Relaxed crystal structures

PdSi9 (P-3m1), relaxed in r2SCAN:
{"group": "P-3m1", "cell": {"a": 3.863, "c": 59.855}, "sites": [["Pd", "2d", "1/3", "2/3", 0.0145], ["Pd", "2c", 0, 0, 0.0456], ["Si", "2d", "2/3", "1/3", 0.0288], ["Si", "2d", "2/3", "1/3", 0.0728], ["Si", "2c", 0, 0, 0.0871], ["Si", "2c", 0, 0, 0.1265], ["Si", "2d", "1/3", "2/3", 0.1394], ["Si", "2d", "1/3", "2/3", 0.1789], ["Si", "2d", "2/3", "1/3", 0.1919], ["Si", "2d", "2/3", "1/3", 0.2313], ["Si", "2c", 0, 0, 0.2443], ["Si", "2c", 0, 0, 0.2837], ["Si", "2d", "1/3", "2/3", 0.2968], ["Si", "2d", "1/3", "2/3", 0.3362], ["Si", "2d", "2/3", "1/3", 0.3492], ["Si", "2d", "2/3", "1/3", 0.3886], ["Si", "2c", 0, 0, 0.4016], ["Si", "2c", 0, 0, 0.441], ["Si", "2d", "1/3", "2/3", 0.4541], ["Si", "2d", "1/3", "2/3", 0.4935]]}

PdSi9 (R-3m), no spin, relaxed in r2SCAN:
{"group": "R-3m", "cell": {"a": 3.857, "c": 179.887}, "sites": [["Pd", "6c", 0, 0, 0.0149], ["Pd", "6c", 0, 0, 0.338], ["Si", "6c", 0, 0, 0.0466], ["Si", "6c", 0, 0, 0.0597], ["Si", "6c", 0, 0, 0.099], ["Si", "6c", 0, 0, 0.1121], ["Si", "6c", 0, 0, 0.1514], ["Si", "6c", 0, 0, 0.1645], ["Si", "6c", 0, 0, 0.2038], ["Si", "6c", 0, 0, 0.2169], ["Si", "6c", 0, 0, 0.2561], ["Si", "6c", 0, 0, 0.2692], ["Si", "6c", 0, 0, 0.3091], ["Si", "6c", 0, 0, 0.3235], ["Si", "6c", 0, 0, 0.3625], ["Si", "6c", 0, 0, 0.3756], ["Si", "6c", 0, 0, 0.4149], ["Si", "6c", 0, 0, 0.428], ["Si", "6c", 0, 0, 0.4673], ["Si", "6c", 0, 0, 0.4804]]}

PdSi9 (R-3m), no spin, relaxed in r2SCAN:
{"group": "R-3m", "cell": {"a": 3.861, "c": 182.668}, "sites": [["Pd", "6c", 0, 0, 0.014], ["Pd", "6c", 0, 0, 0.3378], ["Si", "6c", 0, 0, 0.0271], ["Si", "6c", 0, 0, 0.0657], ["Si", "6c", 0, 0, 0.0786], ["Si", "6c", 0, 0, 0.1172], ["Si", "6c", 0, 0, 0.1302], ["Si", "6c", 0, 0, 0.1688], ["Si", "6c", 0, 0, 0.1817], ["Si", "6c", 0, 0, 0.2204], ["Si", "6c", 0, 0, 0.2333], ["Si", "6c", 0, 0, 0.2719], ["Si", "6c", 0, 0, 0.2848], ["Si", "6c", 0, 0, 0.3235], ["Si", "6c", 0, 0, 0.3646], ["Si", "6c", 0, 0, 0.3776], ["Si", "6c", 0, 0, 0.4162], ["Si", "6c", 0, 0, 0.4291], ["Si", "6c", 0, 0, 0.4678], ["Si", "6c", 0, 0, 0.4807]]}

PdSi9 (R-3m), relaxed in r2SCAN:
{"group": "R-3m", "cell": {"a": 3.861, "c": 182.65}, "sites": [["Pd", "6c", 0, 0, 0.014], ["Pd", "6c", 0, 0, 0.3378], ["Si", "6c", 0, 0, 0.0271], ["Si", "6c", 0, 0, 0.0657], ["Si", "6c", 0, 0, 0.0786], ["Si", "6c", 0, 0, 0.1172], ["Si", "6c", 0, 0, 0.1302], ["Si", "6c", 0, 0, 0.1688], ["Si", "6c", 0, 0, 0.1817], ["Si", "6c", 0, 0, 0.2204], ["Si", "6c", 0, 0, 0.2333], ["Si", "6c", 0, 0, 0.2719], ["Si", "6c", 0, 0, 0.2848], ["Si", "6c", 0, 0, 0.3235], ["Si", "6c", 0, 0, 0.3646], ["Si", "6c", 0, 0, 0.3776], ["Si", "6c", 0, 0, 0.4162], ["Si", "6c", 0, 0, 0.4291], ["Si", "6c", 0, 0, 0.4678], ["Si", "6c", 0, 0, 0.4807]]}

PdSi9 (R-3m), relaxed in PBEsol:
{"group": "R-3m", "cell": {"a": 3.853, "c": 182.087}, "sites": [["Pd", "6c", 0, 0, 0.0138], ["Pd", "6c", 0, 0, 0.3377], ["Si", "6c", 0, 0, 0.0269], ["Si", "6c", 0, 0, 0.0656], ["Si", "6c", 0, 0, 0.0785], ["Si", "6c", 0, 0, 0.1172], ["Si", "6c", 0, 0, 0.1301], ["Si", "6c", 0, 0, 0.1688], ["Si", "6c", 0, 0, 0.1817], ["Si", "6c", 0, 0, 0.2204], ["Si", "6c", 0, 0, 0.2333], ["Si", "6c", 0, 0, 0.272], ["Si", "6c", 0, 0, 0.285], ["Si", "6c", 0, 0, 0.3235], ["Si", "6c", 0, 0, 0.3645], ["Si", "6c", 0, 0, 0.3774], ["Si", "6c", 0, 0, 0.4161], ["Si", "6c", 0, 0, 0.429], ["Si", "6c", 0, 0, 0.4677], ["Si", "6c", 0, 0, 0.4807]]}

PdSi9 (P-3m1), relaxed in r2SCAN:
{"group": "P-3m1", "cell": {"a": 3.865, "c": 121.08}, "sites": [["Pd", "2d", "1/3", "2/3", 0.0068], ["Pd", "2c", 0, 0, 0.0214], ["Pd", "2d", "2/3", "1/3", 0.035], ["Pd", "2d", "1/3", "2/3", 0.0494], ["Si", "2d", "2/3", "1/3", 0.0144], ["Si", "2c", 0, 0, 0.0435], ["Si", "2d", "1/3", "2/3", 0.0692], ["Si", "2d", "2/3", "1/3", 0.0755], ["Si", "2d", "2/3", "1/3", 0.095], ["Si", "2c", 0, 0, 0.1015], ["Si", "2c", 0, 0, 0.121], ["Si", "2d", "1/3", "2/3", 0.1274], ["Si", "2d", "1/3", "2/3", 0.1469], ["Si", "2d", "2/3", "1/3", 0.1533], ["Si", "2d", "2/3", "1/3", 0.1728], ["Si", "2c", 0, 0, 0.1793], ["Si", "2c", 0, 0, 0.1987], ["Si", "2d", "1/3", "2/3", 0.2052], ["Si", "2d", "1/3", "2/3", 0.2246], ["Si", "2d", "2/3", "1/3", 0.2311], ["Si", "2d", "2/3", "1/3", 0.2506], ["Si", "2c", 0, 0, 0.257], ["Si", "2c", 0, 0, 0.2765], ["Si", "2d", "1/3", "2/3", 0.2829], ["Si", "2d", "1/3", "2/3", 0.3024], ["Si", "2d", "2/3", "1/3", 0.3088], ["Si", "2d", "2/3", "1/3", 0.3283], ["Si", "2c", 0, 0, 0.3348], ["Si", "2c", 0, 0, 0.3542], ["Si", "2d", "1/3", "2/3", 0.3607], ["Si", "2d", "1/3", "2/3", 0.3802], ["Si", "2d", "2/3", "1/3", 0.3866], ["Si", "2d", "2/3", "1/3", 0.4061], ["Si", "2c", 0, 0, 0.4125], ["Si", "2c", 0, 0, 0.432], ["Si", "2d", "1/3", "2/3", 0.4384], ["Si", "2d", "1/3", "2/3", 0.4579], ["Si", "2d", "2/3", "1/3", 0.4643], ["Si", "2d", "2/3", "1/3", 0.4838], ["Si", "2c", 0, 0, 0.4903]]}

PdSi9 (I-4m2), relaxed in r2SCAN:
{"group": "I-4m2", "cell": {"a": 3.869, "c": 104.222}, "sites": [["Pd", "4f", 0, 0.5, 0.0143], ["Pd", "4f", 0, 0.5, 0.9856], ["Si", "2a", 0, 0, 0], ["Si", "4e", 0, 0, 0.4712], ["Si", "4f", 0, 0.5, 0.0419], ["Si", "4e", 0, 0, 0.0549], ["Si", "4f", 0, 0.5, 0.9322], ["Si", "4e", 0, 0, 0.4191], ["Si", "4f", 0, 0.5, 0.0939], ["Si", "4e", 0, 0, 0.1069], ["Si", "4f", 0, 0.5, 0.8801], ["Si", "4e", 0, 0, 0.3671], ["Si", "4f", 0, 0.5, 0.1459], ["Si", "4e", 0, 0, 0.1589], ["Si", "4f", 0, 0.5, 0.8281], ["Si", "4e", 0, 0, 0.3151], ["Si", "4f", 0, 0.5, 0.198], ["Si", "4e", 0, 0, 0.211], ["Si", "4f", 0, 0.5, 0.776], ["Si", "4e", 0, 0, 0.263], ["Si", "2c", 0, 0.5, 0.25]]}
